Relaxed crystal structures

MgCl2 (P42/mnm), relaxed in r2SCAN:
{"group": "P4_2/mnm", "cell": {"a": 5.949, "c": 3.713}, "sites": [["Mg", "2a", 0, 0, 0], ["Cl", "4f", 0.303, 0.303, 0]]}

PtF2 (P42/mnm), relaxed in r2SCAN:
{"group": "P4_2/mnm", "cell": {"a": 6.367, "c": 3.082}, "sites": [["Pt", "2a", 0, 0, 0], ["F", "4f", 0.3575, 0.3575, 0]]}

HgF2 (P42/mnm), relaxed in PBE:
{"group": "P4_2/mnm", "cell": {"a": 5.087, "c": 4.277}, "sites": [["Hg", "2a", 0, 0, 0], ["F", "4f", 0.2843, 0.2843, 0]]}
